Relaxed structures from a DFT study of interstitial H at the coincidence interface of C54 TiSi2(001) with Ru(0001)

They can include metastable forms and reference structures, such as a clean host or a free molecule. Learned potentials proposed many of the starting structures, and made any amorphous part.

A slab (HRu48Si56Ti28), relaxed in r2SCAN with the first 24 atoms held:
133
Lattice="9.5153 0 0 4.7153 8.2648 0 0 0 34.15" pbc="T T F"
Ru 4.803 2.753 12.722
Ru 9.56 2.753 12.722
Ru 7.16 6.886 12.722
Ru 11.917 6.886 12.722
Ru 0.071 0.02 12.765
Ru 4.828 0.02 12.765
Ru 2.451 1.391 12.802
Ru 7.209 1.391 12.802
Ru 2.429 4.152 12.765
Ru 7.186 4.152 12.765
Ru 4.808 5.523 12.802
Ru 9.566 5.523 12.802
Si 1.7 2.829 14.694
Si 6.458 2.829 14.694
Si 4.114 4.127 14.698
Si 8.872 4.127 14.698
Si 4.057 6.962 14.694
Si 8.815 6.962 14.694
Si 6.471 8.259 14.698
Si 11.229 8.259 14.698
Ti 4.128 1.396 14.869
Ti 8.885 1.396 14.869
Ti 6.485 5.529 14.869
Ti 11.243 5.529 14.869
Ru 1.663 0.003 6.504
Ru 6.421 0.003 6.504
Ru 4.032 1.383 6.506
Ru 8.79 1.383 6.506
Ru 1.649 2.764 6.503
Ru 6.407 2.764 6.504
Ru 4.021 4.136 6.504
Ru 8.778 4.136 6.504
Ru 6.39 5.515 6.506
Ru 11.147 5.515 6.506
Ru 4.007 6.897 6.504
Ru 8.765 6.897 6.504
Ru 0.073 0.011 8.525
Ru 4.831 0.011 8.525
Ru 2.445 1.387 8.524
Ru 7.203 1.387 8.524
Ru 4.816 2.761 8.523
Ru 9.574 2.761 8.522
Ru 2.431 4.144 8.525
Ru 7.188 4.144 8.525
Ru 4.803 5.519 8.524
Ru 9.561 5.519 8.524
Ru 7.174 6.894 8.523
Ru 11.931 6.893 8.523
Ru 1.664 0.004 10.62
Ru 6.421 0.004 10.619
Ru 4.026 1.384 10.639
Ru 8.784 1.385 10.639
Ru 1.639 2.765 10.62
Ru 6.397 2.765 10.619
Ru 4.021 4.136 10.619
Ru 8.779 4.136 10.619
Ru 6.384 5.517 10.639
Ru 11.142 5.517 10.639
Ru 3.996 6.897 10.62
Ru 8.754 6.897 10.62
Si 0.667 0.797 16.946
Si 5.424 0.798 16.948
Ti 5.359 3.55 16.916
Ti 10.117 3.55 16.916
Si 3.024 4.929 16.947
Si 7.782 4.93 16.947
Ti 7.717 7.682 16.915
Ti 12.475 7.682 16.916
Si 2.936 2.162 16.96
Si 7.694 2.163 16.959
Si 5.294 6.295 16.958
Si 10.051 6.297 16.959
Si 3.051 0.808 19.08
Si 7.805 0.809 19.078
Si 5.335 2.151 19.075
Si 10.096 2.152 19.072
Ti 2.994 3.546 19.086
Ti 7.749 3.545 19.085
Si 5.407 4.941 19.081
Si 10.162 4.941 19.078
Si 7.692 6.284 19.072
Si 12.453 6.285 19.073
Ti 5.351 7.678 19.085
Ti 10.107 7.677 19.087
Si 4.164 0.077 21.219
Si 8.923 0.083 21.207
Ti 1.811 1.471 21.211
Ti 6.566 1.481 21.211
Si 4.214 2.871 21.218
Si 8.973 2.869 21.206
Si 6.524 4.213 21.216
Si 11.279 4.221 21.209
Ti 4.168 5.603 21.213
Ti 8.924 5.617 21.21
Si 6.573 7.003 21.213
Si 11.332 6.999 21.212
Si 6.54 0.073 23.322
Ti 4.192 1.474 23.341
Ti 8.944 1.477 23.329
Si 1.838 2.876 23.311
Si 8.889 4.211 23.315
Ti 6.544 5.614 23.342
Ti 11.306 5.609 23.346
Si 4.197 7.014 23.319
Si 1.802 0.069 23.362
Si 6.582 2.878 23.362
Si 4.152 4.203 23.368
Si 8.953 7.012 23.373
Ti 10.126 3.54 25.423
Si 7.771 4.901 25.448
Ti 12.492 7.68 25.448
Si 0.657 0.844 25.472
Si 5.395 0.751 25.469
Si 7.726 2.116 25.475
Si 2.986 2.208 25.451
Si 3.02 4.991 25.504
Si 10.078 6.226 25.524
Si 5.325 6.322 25.466
Ti 5.38 3.559 25.57
Ti 7.724 7.668 25.568
Si 7.79 0.738 27.634
Si 2.983 1.023 27.558
Si 5.371 1.942 27.593
Si 10.077 2.223 27.619
Ti 7.705 3.502 27.576
Ti 3.031 3.611 27.605
Si 5.414 5.182 27.62
Ti 5.378 7.757 27.593
Si 10.1 4.738 27.659
Si 7.854 6.127 27.672
Si 12.456 6.383 27.659
Ti 10.024 7.629 27.658
H 8.617 6.955 28.887
